Relaxed surfaces of Sc3MoO6 (R-3)

Miller indices refer to the conventional cell with roughly a = 9.0 Å, c = 10.6 Å. A slab's termination, or an adsorbate's site, needn't be the most stable one. Unless it was free, the lattice is the bulk crystal's, which may come from another functional.

A (21-31) slab with H added as an adsorbate (HMo12O72Sc36, net moment 1 μB), relaxed in r2SCAN+U with the first 39 atoms held:
121
Lattice="12.4524 0 0 5.7577 13.7739 0 0 0 23.3352" pbc="T T F"
Mo 5.841 7.883 6.12
O 12.563 5.827 6.361
O 6.165 6.026 6.483
O 9.662 7.52 6.749
O 4.04 7.792 6.748
O 10.973 12.475 6.941
O 3.306 4.332 6.97
O 9.469 4.488 7.047
O 17.214 12.528 6.975
O 2.34 0.587 7.096
O 8.587 0.617 7.094
O 6.731 9.342 7.098
O 5.326 1.817 7.155
O 11.586 1.911 7.19
Sc 10.873 6.008 7.287
Sc 6.515 0.18 7.371
Sc 0.291 0.251 7.41
Sc 3.361 2.333 7.527
Sc 9.586 2.427 7.506
Sc 13.814 4.994 7.524
Mo 9.013 12.489 7.619
Mo 15.225 12.518 7.603
Sc 7.615 5.122 7.699
Sc 4.378 5.825 7.739
Sc 8.636 8.616 7.849
Sc 14.84 8.625 7.841
O 12.895 9.103 7.903
Sc 5.525 10.848 7.947
O 15.823 10.454 8.019
Sc 11.74 10.77 7.973
O 9.599 10.462 8.085
O 13.224 12.192 8.35
O 14.84 6.543 8.361
O 6.992 12.203 8.402
O 7.942 3.194 8.611
O 1.716 3.138 8.659
O 12.026 4.795 8.723
O 7.754 6.814 8.73
O 5.744 4.704 8.791
Mo 5.978 2.661 8.978
Mo 12.179 2.736 9.043
O 6.307 0.617 9.361
O 12.543 0.685 9.395
O 10.209 2.134 9.474
O 4.005 2.169 9.514
O 10.942 7.079 9.451
O 15.584 12.647 9.601
O 9.334 12.712 9.618
O 4.824 6.904 9.796
O 5.311 10.026 9.801
Sc 12.474 8.394 9.948
O 14.677 8.77 9.913
O 11.477 10.249 9.919
O 8.412 8.822 10.048
Sc 15.705 10.567 10.239
Sc 13.466 13.082 10.243
Sc 6.329 8.214 10.291
Sc 9.384 10.598 10.262
Sc 7.234 13.111 10.274
Mo 9.022 6.779 10.412
Mo 15.257 6.783 10.416
Sc 10.803 0.425 10.564
Sc 4.576 0.458 10.578
Sc 2.398 2.983 10.598
Sc 8.656 2.95 10.574
Sc 11.695 5.411 10.583
O 9.635 4.724 10.816
O 6.568 3.31 10.915
O 3.388 4.78 10.915
Sc 5.595 5.185 10.864
O 12.709 3.477 11.007
O 13.24 6.646 11.077
O 8.704 0.838 11.203
O 2.461 0.906 11.218
O 14.045 11.393 11.325
O 7.147 6.484 11.426
O 7.837 11.433 11.353
O 5.499 12.883 11.421
O 11.73 12.932 11.468
Mo 5.859 10.794 11.832
Mo 12.062 10.892 11.852
O 12.315 8.847 12.044
O 10.244 6.741 12.143
O 5.927 8.655 12.209
O 10.105 10.341 12.228
O 16.283 10.342 12.228
O 11.02 1.36 12.428
O 4.817 1.366 12.472
O 3.211 7.028 12.489
O 8.443 3.082 12.746
O 2.218 3.095 12.806
Sc 12.502 2.666 12.877
Sc 6.296 2.779 12.855
O 5.149 4.475 12.95
Sc 3.194 4.893 12.963
Sc 9.401 4.905 12.982
Sc 13.65 7.699 13.087
Sc 10.463 8.443 13.122
Mo 2.809 1.016 13.218
Mo 9.018 1.049 13.205
Sc 4.138 8.605 13.293
Sc 8.39 11.106 13.313
Sc 14.653 11.222 13.311
Sc 7.257 7.482 13.445
Sc 17.752 13.222 13.408
Sc 11.507 13.37 13.454
O 11.299 4.194 13.748
O 12.693 11.724 13.688
O 9.444 12.933 13.718
O 15.672 12.944 13.727
O 0.824 1.002 13.822
O 8.572 8.968 13.752
O 6.508 11.681 13.772
O 7.054 1.077 13.893
O 14.72 9.185 13.916
O 14.029 5.751 14.099
O 8.289 5.945 14.096
O 11.889 7.498 14.351
O 5.505 7.737 14.624
Mo 12.222 5.636 14.702
H 5.41 7.371 15.504

A (21-31) slab with H added as an adsorbate (HMo12O72Sc36, net moment 1 μB), relaxed in r2SCAN+U with the first 39 atoms held:
121
Lattice="12.4524 0 0 5.7577 13.7739 0 0 0 23.3352" pbc="T T F"
Mo 5.841 7.883 6.12
O 12.563 5.827 6.361
O 6.165 6.026 6.483
O 9.662 7.52 6.749
O 4.04 7.792 6.748
O 10.973 12.475 6.941
O 3.306 4.332 6.97
O 9.469 4.488 7.047
O 17.214 12.528 6.975
O 2.34 0.587 7.096
O 8.587 0.617 7.094
O 6.731 9.342 7.098
O 5.326 1.817 7.155
O 11.586 1.911 7.19
Sc 10.873 6.008 7.287
Sc 6.515 0.18 7.371
Sc 0.291 0.251 7.41
Sc 3.361 2.333 7.527
Sc 9.586 2.427 7.506
Sc 13.814 4.994 7.524
Mo 9.013 12.489 7.619
Mo 15.225 12.518 7.603
Sc 7.615 5.122 7.699
Sc 4.378 5.825 7.739
Sc 8.636 8.616 7.849
Sc 14.84 8.625 7.841
O 12.895 9.103 7.903
Sc 5.525 10.848 7.947
O 15.823 10.454 8.019
Sc 11.74 10.77 7.973
O 9.599 10.462 8.085
O 13.224 12.192 8.35
O 14.84 6.543 8.361
O 6.992 12.203 8.402
O 7.942 3.194 8.611
O 1.716 3.138 8.659
O 12.026 4.795 8.723
O 7.754 6.814 8.73
O 5.744 4.704 8.791
Mo 5.978 2.66 8.975
Mo 12.18 2.741 9.051
O 6.311 0.615 9.363
O 12.547 0.68 9.403
O 10.206 2.12 9.475
O 4.005 2.16 9.518
O 10.97 7.11 9.454
O 9.328 12.717 9.619
O 15.58 12.651 9.602
O 4.815 6.878 9.77
O 5.325 10.087 9.821
Sc 12.474 8.395 9.946
O 14.681 8.762 9.91
O 11.484 10.262 9.92
O 8.404 8.861 10.003
Sc 6.447 8.047 10.212
Sc 15.665 10.547 10.214
Sc 9.392 10.58 10.247
Sc 13.466 13.081 10.243
Sc 7.249 13.118 10.266
Mo 15.256 6.763 10.418
Mo 9.026 6.761 10.463
Sc 10.8 0.427 10.559
Sc 4.581 0.453 10.578
Sc 8.648 2.937 10.57
Sc 2.392 2.987 10.608
Sc 11.64 5.471 10.565
O 6.566 3.281 10.922
O 9.696 4.629 10.917
O 3.391 4.765 10.939
Sc 5.579 5.15 10.873
O 12.728 3.447 11.014
O 13.239 6.653 11.089
O 8.708 0.835 11.218
O 2.463 0.897 11.235
O 14.052 11.378 11.316
O 7.844 11.428 11.362
O 5.498 12.868 11.431
O 7.07 6.439 11.477
O 11.743 12.93 11.473
Mo 5.873 10.809 11.765
Mo 12.075 10.889 11.853
O 12.302 8.843 12.045
O 6.037 8.763 12.081
O 10.111 10.376 12.235
O 16.342 10.4 12.176
O 10.19 6.662 12.303
O 11.043 1.332 12.443
O 4.813 1.333 12.486
O 3.222 6.994 12.477
O 2.227 3.082 12.829
O 8.434 3.065 12.791
Sc 6.282 2.738 12.852
Sc 12.524 2.678 12.879
O 5.153 4.407 12.989
Sc 9.478 4.806 12.964
Sc 3.217 4.898 12.999
Sc 13.678 7.712 13.076
Sc 10.456 8.447 13.111
Mo 2.818 1.017 13.232
Mo 9.027 1.027 13.222
Sc 4.235 8.557 13.277
Sc 8.462 11.124 13.323
Sc 14.688 11.203 13.3
Sc 7.145 7.601 13.426
Sc 17.755 13.277 13.421
Sc 11.525 13.348 13.466
O 6.462 11.62 13.644
O 12.725 11.719 13.685
O 15.704 12.945 13.748
O 11.293 4.156 13.791
O 8.588 9.021 13.785
O 9.452 12.921 13.757
O 0.83 1 13.854
O 7.065 1.05 13.907
O 14.756 9.201 13.853
O 14.037 5.738 14.108
O 8.23 5.861 14.22
O 11.897 7.526 14.365
O 5.528 7.712 14.428
Mo 12.232 5.668 14.676
H 7.667 5.435 14.871

A (21-31) slab with H added as an adsorbate (HMo12O72Sc36, net moment 1 μB), relaxed in r2SCAN+U with the first 39 atoms held:
121
Lattice="12.4524 0 0 5.7577 13.7739 0 0 0 23.3352" pbc="T T F"
Mo 5.841 7.883 6.12
O 12.563 5.827 6.361
O 6.165 6.026 6.483
O 9.662 7.52 6.749
O 4.04 7.792 6.748
O 10.973 12.475 6.941
O 3.306 4.332 6.97
O 9.469 4.488 7.047
O 17.214 12.528 6.975
O 2.34 0.587 7.096
O 8.587 0.617 7.094
O 6.731 9.342 7.098
O 5.326 1.817 7.155
O 11.586 1.911 7.19
Sc 10.873 6.008 7.287
Sc 6.515 0.18 7.371
Sc 0.291 0.251 7.41
Sc 3.361 2.333 7.527
Sc 9.586 2.427 7.506
Sc 13.814 4.994 7.524
Mo 9.013 12.489 7.619
Mo 15.225 12.518 7.603
Sc 7.615 5.122 7.699
Sc 4.378 5.825 7.739
Sc 8.636 8.616 7.849
Sc 14.84 8.625 7.841
O 12.895 9.103 7.903
Sc 5.525 10.848 7.947
O 15.823 10.454 8.019
Sc 11.74 10.77 7.973
O 9.599 10.462 8.085
O 13.224 12.192 8.35
O 14.84 6.543 8.361
O 6.992 12.203 8.402
O 7.942 3.194 8.611
O 1.716 3.138 8.659
O 12.026 4.795 8.723
O 7.754 6.814 8.73
O 5.744 4.704 8.791
Mo 5.978 2.661 8.975
Mo 12.181 2.743 9.047
O 6.311 0.615 9.364
O 12.55 0.684 9.399
O 10.912 7.078 9.429
O 10.208 2.129 9.478
O 4.005 2.172 9.518
O 15.576 12.642 9.604
O 9.336 12.718 9.617
O 4.823 6.905 9.77
O 5.349 10.064 9.827
Sc 12.467 8.374 9.942
O 14.673 8.783 9.897
O 11.466 10.262 9.929
O 8.425 8.821 10.038
Sc 6.362 8.132 10.23
Sc 15.645 10.556 10.227
Sc 9.4 10.584 10.256
Sc 7.255 13.141 10.261
Sc 13.461 13.082 10.251
Mo 9.039 6.767 10.421
Mo 15.253 6.794 10.41
Sc 10.799 0.429 10.558
Sc 4.582 0.47 10.587
Sc 2.394 3.01 10.612
Sc 8.648 2.955 10.575
Sc 11.715 5.412 10.6
O 9.622 4.724 10.802
O 6.562 3.299 10.91
O 3.367 4.797 10.917
Sc 5.551 5.151 10.876
O 12.719 3.485 11.007
O 13.236 6.664 10.986
O 8.714 0.826 11.213
O 2.48 0.903 11.236
O 14.023 11.367 11.322
O 7.104 6.458 11.404
O 7.868 11.457 11.368
O 5.514 12.865 11.422
O 11.727 12.929 11.478
Mo 5.894 10.821 11.781
Mo 12.049 10.883 11.873
O 12.337 8.845 12.014
O 10.353 6.712 12.1
O 6.096 8.774 12.121
O 16.358 10.42 12.159
O 10.062 10.289 12.277
O 11.066 1.312 12.423
O 3.252 7.057 12.448
O 4.832 1.374 12.483
O 8.436 3.087 12.734
O 2.241 3.107 12.807
Sc 12.515 2.717 12.915
Sc 6.301 2.804 12.859
O 5.156 4.479 12.919
Sc 9.465 4.881 12.983
Sc 3.159 4.974 12.995
Mo 2.825 1.085 13.23
Mo 9.05 1.072 13.211
Sc 13.691 7.746 13.179
Sc 10.615 8.374 13.15
Sc 4.254 8.575 13.301
Sc 14.697 11.224 13.314
Sc 8.491 11.264 13.315
Sc 7.105 7.358 13.427
Sc 17.759 13.315 13.411
Sc 11.562 13.397 13.461
O 6.497 11.646 13.645
O 11.229 4.027 13.714
O 12.725 11.741 13.682
O 9.474 12.965 13.747
O 15.717 12.965 13.741
O 0.85 1.012 13.865
O 7.085 1.092 13.897
O 13.939 5.793 13.917
O 14.821 9.257 13.907
O 8.457 6.055 14.08
O 8.604 9.063 14.051
O 5.492 7.599 14.414
O 11.996 7.741 14.399
Mo 12.103 5.647 14.728
H 8.5 8.893 14.998

A (21-31) slab with H added as an adsorbate (HMo12O72Sc36, net moment 1 μB), relaxed in r2SCAN+U with the first 39 atoms held:
121
Lattice="12.4524 0 0 5.7577 13.7739 0 0 0 23.3352" pbc="T T F"
Mo 5.841 7.883 6.12
O 12.563 5.827 6.361
O 6.165 6.026 6.483
O 9.662 7.52 6.749
O 4.04 7.792 6.748
O 10.973 12.475 6.941
O 3.306 4.332 6.97
O 9.469 4.488 7.047
O 17.214 12.528 6.975
O 2.34 0.587 7.096
O 8.587 0.617 7.094
O 6.731 9.342 7.098
O 5.326 1.817 7.155
O 11.586 1.911 7.19
Sc 10.873 6.008 7.287
Sc 6.515 0.18 7.371
Sc 0.291 0.251 7.41
Sc 3.361 2.333 7.527
Sc 9.586 2.427 7.506
Sc 13.814 4.994 7.524
Mo 9.013 12.489 7.619
Mo 15.225 12.518 7.603
Sc 7.615 5.122 7.699
Sc 4.378 5.825 7.739
Sc 8.636 8.616 7.849
Sc 14.84 8.625 7.841
O 12.895 9.103 7.903
Sc 5.525 10.848 7.947
O 15.823 10.454 8.019
Sc 11.74 10.77 7.973
O 9.599 10.462 8.085
O 13.224 12.192 8.35
O 14.84 6.543 8.361
O 6.992 12.203 8.402
O 7.942 3.194 8.611
O 1.716 3.138 8.659
O 12.026 4.795 8.723
O 7.754 6.814 8.73
O 5.744 4.704 8.791
Mo 5.973 2.656 8.989
Mo 12.182 2.741 9.051
O 6.309 0.619 9.366
O 12.556 0.682 9.403
O 10.904 7.072 9.438
O 10.207 2.13 9.48
O 4.003 2.166 9.52
O 15.587 12.642 9.597
O 9.334 12.719 9.622
O 4.821 6.908 9.76
O 5.346 10.059 9.82
Sc 12.462 8.37 9.942
O 14.68 8.761 9.896
O 11.478 10.268 9.914
O 8.423 8.821 10.039
Sc 6.368 8.16 10.239
Sc 15.646 10.547 10.228
Sc 13.468 13.077 10.247
Sc 9.402 10.594 10.258
Sc 7.254 13.117 10.274
Mo 9.029 6.769 10.43
Mo 15.241 6.776 10.413
Sc 10.808 0.42 10.556
Sc 4.581 0.462 10.598
Sc 8.639 2.942 10.569
Sc 2.396 2.989 10.623
Sc 11.698 5.41 10.597
O 9.603 4.711 10.799
Sc 5.567 5.212 10.799
O 6.507 3.326 10.959
O 12.725 3.479 11.012
O 3.415 4.771 10.984
O 13.23 6.642 10.965
O 8.714 0.82 11.206
O 2.48 0.897 11.241
O 14.06 11.382 11.319
O 7.092 6.471 11.394
O 7.843 11.413 11.358
O 5.509 12.855 11.424
O 11.737 12.941 11.479
Mo 5.87 10.804 11.786
Mo 12.087 10.89 11.848
O 12.336 8.85 11.991
O 10.301 6.714 12.132
O 6.042 8.761 12.123
O 10.122 10.375 12.227
O 16.337 10.371 12.158
O 11.061 1.296 12.427
O 4.831 1.389 12.501
O 3.161 7.028 12.462
O 8.429 3.034 12.722
O 2.224 3.092 12.827
Sc 6.346 2.729 12.905
Sc 12.495 2.703 12.924
Sc 9.456 4.848 12.969
Sc 2.969 4.99 13.027
Mo 2.817 1.027 13.245
Mo 9.064 1.029 13.204
O 5.142 4.563 13.216
Sc 13.614 7.788 13.212
Sc 10.495 8.451 13.153
Sc 4.251 8.485 13.291
Sc 8.468 11.096 13.329
Sc 14.717 11.193 13.321
Sc 17.771 13.283 13.423
Sc 7.242 7.465 13.46
Sc 11.532 13.344 13.469
O 6.465 11.609 13.647
O 11.22 4.015 13.717
O 12.743 11.73 13.675
O 9.464 12.927 13.736
H 5.47 5.322 13.752
O 8.584 9.032 13.777
O 15.726 12.941 13.752
O 0.845 0.99 13.873
O 7.079 1.063 13.886
O 13.792 5.772 13.892
O 14.833 9.228 13.938
O 8.325 5.897 14.051
O 5.463 7.306 14.259
O 11.928 7.812 14.407
Mo 11.944 5.743 14.734

A (21-31) slab with H added as an adsorbate (HMo12O72Sc36, net moment 1 μB), relaxed in r2SCAN+U with the first 39 atoms held:
121
Lattice="12.4524 0 0 5.7577 13.7739 0 0 0 23.3352" pbc="T T F"
Mo 5.841 7.883 6.12
O 12.563 5.827 6.361
O 6.165 6.026 6.483
O 9.662 7.52 6.749
O 4.04 7.792 6.748
O 10.973 12.475 6.941
O 3.306 4.332 6.97
O 9.469 4.488 7.047
O 17.214 12.528 6.975
O 2.34 0.587 7.096
O 8.587 0.617 7.094
O 6.731 9.342 7.098
O 5.326 1.817 7.155
O 11.586 1.911 7.19
Sc 10.873 6.008 7.287
Sc 6.515 0.18 7.371
Sc 0.291 0.251 7.41
Sc 3.361 2.333 7.527
Sc 9.586 2.427 7.506
Sc 13.814 4.994 7.524
Mo 9.013 12.489 7.619
Mo 15.225 12.518 7.603
Sc 7.615 5.122 7.699
Sc 4.378 5.825 7.739
Sc 8.636 8.616 7.849
Sc 14.84 8.625 7.841
O 12.895 9.103 7.903
Sc 5.525 10.848 7.947
O 15.823 10.454 8.019
Sc 11.74 10.77 7.973
O 9.599 10.462 8.085
O 13.224 12.192 8.35
O 14.84 6.543 8.361
O 6.992 12.203 8.402
O 7.942 3.194 8.611
O 1.716 3.138 8.659
O 12.026 4.795 8.723
O 7.754 6.814 8.73
O 5.744 4.704 8.791
Mo 5.98 2.653 8.991
Mo 12.183 2.733 9.047
O 6.299 0.616 9.363
O 12.523 0.675 9.391
O 10.205 2.139 9.48
O 4.02 2.192 9.508
O 10.924 7.074 9.473
O 15.578 12.641 9.602
O 9.339 12.695 9.619
O 4.808 6.913 9.752
O 5.33 10.073 9.828
O 14.669 8.748 9.911
O 11.475 10.248 9.92
Sc 12.46 8.385 9.957
O 8.403 8.828 10.032
Sc 6.35 8.176 10.235
Sc 15.638 10.554 10.228
Sc 13.445 13.089 10.249
Sc 9.384 10.606 10.255
Sc 7.259 13.15 10.285
Mo 9.009 6.785 10.43
Mo 15.245 6.755 10.418
Sc 10.799 0.421 10.558
Sc 4.535 0.475 10.604
Sc 2.403 2.959 10.623
Sc 8.649 2.95 10.578
Sc 11.696 5.391 10.582
O 9.621 4.732 10.825
Sc 5.593 5.205 10.787
O 6.536 3.329 10.96
O 12.704 3.482 11.007
O 3.467 4.766 11.002
O 2.458 0.929 11.142
O 13.23 6.632 11.069
O 8.707 0.833 11.205
O 14.042 11.381 11.318
O 7.086 6.497 11.381
O 7.836 11.426 11.366
O 5.502 12.883 11.443
O 11.723 12.932 11.475
Mo 5.863 10.832 11.795
Mo 12.067 10.895 11.855
O 12.31 8.846 12.042
O 6.027 8.777 12.118
O 10.17 6.77 12.188
O 10.102 10.356 12.22
O 16.326 10.389 12.167
O 11.052 1.347 12.422
O 4.863 1.391 12.465
O 3.164 7.009 12.466
O 8.46 3.048 12.737
O 2.192 3.158 12.812
Sc 6.348 2.699 12.915
Sc 12.52 2.69 12.907
Sc 3.092 4.939 13.042
Sc 9.382 4.903 12.99
Sc 13.658 7.743 13.111
Sc 10.438 8.475 13.15
Mo 9.061 1.029 13.206
O 5.21 4.573 13.195
Sc 4.235 8.516 13.283
Sc 8.471 11.154 13.338
Sc 14.697 11.214 13.309
Mo 2.878 1.097 13.387
Sc 17.788 13.323 13.441
Sc 7.206 7.516 13.476
Sc 11.512 13.356 13.474
O 6.461 11.635 13.656
O 12.731 11.726 13.678
O 9.505 12.883 13.749
O 15.726 12.95 13.742
O 11.296 4.222 13.759
H 5.604 5.262 13.768
O 8.591 9.037 13.816
O 0.792 1.069 13.908
O 7.098 1.059 13.895
O 14.768 9.205 13.882
O 8.15 5.847 14.031
O 13.992 5.787 14.111
O 5.449 7.436 14.319
O 11.877 7.527 14.366
Mo 12.18 5.668 14.74

A (21-31) slab with H added as an adsorbate (HMo12O72Sc36, net moment 1 μB), relaxed in r2SCAN+U with the first 39 atoms held:
121
Lattice="12.4524 0 0 5.7577 13.7739 0 0 0 23.3352" pbc="T T F"
Mo 5.841 7.883 6.12
O 12.563 5.827 6.361
O 6.165 6.026 6.483
O 9.662 7.52 6.749
O 4.04 7.792 6.748
O 10.973 12.475 6.941
O 3.306 4.332 6.97
O 9.469 4.488 7.047
O 17.214 12.528 6.975
O 2.34 0.587 7.096
O 8.587 0.617 7.094
O 6.731 9.342 7.098
O 5.326 1.817 7.155
O 11.586 1.911 7.19
Sc 10.873 6.008 7.287
Sc 6.515 0.18 7.371
Sc 0.291 0.251 7.41
Sc 3.361 2.333 7.527
Sc 9.586 2.427 7.506
Sc 13.814 4.994 7.524
Mo 9.013 12.489 7.619
Mo 15.225 12.518 7.603
Sc 7.615 5.122 7.699
Sc 4.378 5.825 7.739
Sc 8.636 8.616 7.849
Sc 14.84 8.625 7.841
O 12.895 9.103 7.903
Sc 5.525 10.848 7.947
O 15.823 10.454 8.019
Sc 11.74 10.77 7.973
O 9.599 10.462 8.085
O 13.224 12.192 8.35
O 14.84 6.543 8.361
O 6.992 12.203 8.402
O 7.942 3.194 8.611
O 1.716 3.138 8.659
O 12.026 4.795 8.723
O 7.754 6.814 8.73
O 5.744 4.704 8.791
Mo 5.982 2.65 8.991
Mo 12.183 2.731 9.048
O 6.288 0.615 9.365
O 12.508 0.67 9.386
O 10.205 2.142 9.48
O 4.025 2.2 9.512
O 10.923 7.075 9.474
O 15.574 12.642 9.601
O 9.345 12.693 9.617
O 4.808 6.914 9.748
O 5.33 10.074 9.829
O 14.668 8.749 9.911
O 11.475 10.249 9.92
Sc 12.46 8.387 9.958
O 8.401 8.829 10.032
Sc 6.349 8.178 10.238
Sc 15.637 10.558 10.228
Sc 13.436 13.093 10.249
Sc 9.383 10.609 10.255
Sc 7.252 13.15 10.278
Mo 9.009 6.785 10.431
Mo 15.246 6.757 10.418
Sc 10.796 0.419 10.558
Sc 4.509 0.482 10.619
Sc 2.401 2.951 10.626
Sc 8.653 2.953 10.577
Sc 11.699 5.392 10.582
O 9.625 4.735 10.825
Sc 5.593 5.205 10.777
O 6.539 3.33 10.961
O 12.712 3.481 11.011
O 3.473 4.771 11.01
O 2.438 0.932 11.087
O 13.231 6.634 11.069
O 8.701 0.835 11.205
O 14.04 11.385 11.319
O 7.082 6.496 11.383
O 7.838 11.43 11.37
O 5.498 12.884 11.446
O 11.714 12.941 11.482
Mo 5.865 10.835 11.796
Mo 12.065 10.898 11.854
O 12.312 8.851 12.041
O 6.027 8.779 12.12
O 10.175 6.771 12.187
O 10.102 10.355 12.219
O 16.326 10.393 12.166
O 11.049 1.35 12.421
O 4.849 1.406 12.507
O 3.163 7.022 12.463
O 8.468 3.05 12.738
O 2.203 3.166 12.844
Sc 6.366 2.701 12.911
Sc 12.521 2.687 12.91
Sc 9.387 4.907 12.99
Sc 3.094 4.956 13.043
Sc 13.659 7.754 13.115
Mo 9.064 1.028 13.206
O 5.196 4.539 13.242
Sc 10.438 8.477 13.15
Sc 4.236 8.525 13.287
Sc 8.475 11.155 13.342
Sc 14.697 11.216 13.309
Sc 17.784 13.322 13.444
Mo 2.9 1.138 13.487
Sc 7.203 7.517 13.479
Sc 11.512 13.35 13.48
O 6.464 11.639 13.656
O 12.732 11.722 13.679
O 15.724 12.952 13.747
O 11.3 4.225 13.761
H 5.6 5.223 13.814
O 8.591 9.035 13.817
O 9.516 12.87 13.76
O 0.781 1.069 13.914
O 7.101 1.059 13.897
O 14.77 9.213 13.887
O 8.156 5.851 14.032
O 13.999 5.803 14.119
O 5.446 7.443 14.324
O 11.878 7.532 14.365
Mo 12.185 5.672 14.738

A (21-31) slab with H added as an adsorbate (HMo12O72Sc36, net moment 1 μB), relaxed in r2SCAN+U with the first 39 atoms held:
121
Lattice="12.4524 0 0 5.7577 13.7739 0 0 0 23.3352" pbc="T T F"
Mo 5.841 7.883 6.12
O 12.563 5.827 6.361
O 6.165 6.026 6.483
O 9.662 7.52 6.749
O 4.04 7.792 6.748
O 10.973 12.475 6.941
O 3.306 4.332 6.97
O 9.469 4.488 7.047
O 17.214 12.528 6.975
O 2.34 0.587 7.096
O 8.587 0.617 7.094
O 6.731 9.342 7.098
O 5.326 1.817 7.155
O 11.586 1.911 7.19
Sc 10.873 6.008 7.287
Sc 6.515 0.18 7.371
Sc 0.291 0.251 7.41
Sc 3.361 2.333 7.527
Sc 9.586 2.427 7.506
Sc 13.814 4.994 7.524
Mo 9.013 12.489 7.619
Mo 15.225 12.518 7.603
Sc 7.615 5.122 7.699
Sc 4.378 5.825 7.739
Sc 8.636 8.616 7.849
Sc 14.84 8.625 7.841
O 12.895 9.103 7.903
Sc 5.525 10.848 7.947
O 15.823 10.454 8.019
Sc 11.74 10.77 7.973
O 9.599 10.462 8.085
O 13.224 12.192 8.35
O 14.84 6.543 8.361
O 6.992 12.203 8.402
O 7.942 3.194 8.611
O 1.716 3.138 8.659
O 12.026 4.795 8.723
O 7.754 6.814 8.73
O 5.744 4.704 8.791
Mo 5.978 2.663 8.979
Mo 12.187 2.732 9.043
O 6.303 0.615 9.359
O 12.539 0.682 9.396
O 4.005 2.168 9.52
O 10.209 2.163 9.485
O 10.913 7.07 9.578
O 9.327 12.715 9.62
O 15.572 12.66 9.602
O 4.807 6.9 9.736
O 5.33 10.073 9.818
O 14.67 8.779 9.906
O 11.465 10.267 9.918
Sc 12.461 8.39 9.978
O 8.393 8.828 10.034
Sc 6.331 8.14 10.205
Sc 15.639 10.559 10.227
Sc 13.459 13.093 10.247
Sc 9.383 10.594 10.266
Sc 7.248 13.127 10.272
Mo 15.26 6.789 10.413
Mo 8.964 6.794 10.485
Sc 10.792 0.436 10.557
Sc 4.576 0.458 10.582
Sc 2.4 2.996 10.621
Sc 8.666 2.981 10.595
Sc 11.766 5.38 10.581
O 6.579 3.315 10.909
O 3.372 4.787 10.921
Sc 5.553 5.168 10.884
O 12.712 3.458 11.009
O 9.708 4.765 10.964
O 13.25 6.66 11.036
O 2.462 0.902 11.233
O 8.696 0.869 11.202
O 14.038 11.384 11.315
O 7.049 6.491 11.394
O 7.839 11.442 11.364
O 5.49 12.884 11.424
O 11.738 12.939 11.475
Mo 5.869 10.837 11.774
Mo 12.061 10.89 11.852
O 12.268 8.838 12.025
O 6.067 8.797 12.086
O 10.092 10.39 12.239
O 16.339 10.412 12.165
O 11.035 1.327 12.424
O 9.672 6.916 12.446
O 3.289 7.034 12.44
O 4.809 1.358 12.474
Sc 6.271 2.769 12.84
O 2.21 3.103 12.814
O 8.426 3.102 12.76
Sc 12.492 2.682 12.913
O 5.143 4.435 12.952
Sc 9.409 4.868 13.048
Sc 3.174 4.956 13.004
Sc 13.664 7.722 13.14
Mo 2.812 1.051 13.232
Mo 9.024 1.058 13.212
Sc 10.468 8.517 13.252
Sc 4.262 8.57 13.305
Sc 14.681 11.206 13.312
Sc 7.242 7.662 13.442
Sc 8.456 11.168 13.359
Sc 17.735 13.299 13.42
Sc 11.528 13.368 13.469
O 6.446 11.651 13.638
O 12.71 11.724 13.681
O 15.686 12.968 13.733
O 0.821 1.013 13.847
O 9.458 12.96 13.764
O 7.061 1.08 13.89
O 11.112 3.969 13.858
O 8.594 9.156 13.926
O 14.782 9.233 13.876
O 14.055 5.846 14.032
O 8.013 5.787 14.241
O 11.938 7.515 14.303
O 5.6 7.746 14.417
Mo 12.165 5.526 14.466
H 7.353 5.399 14.824
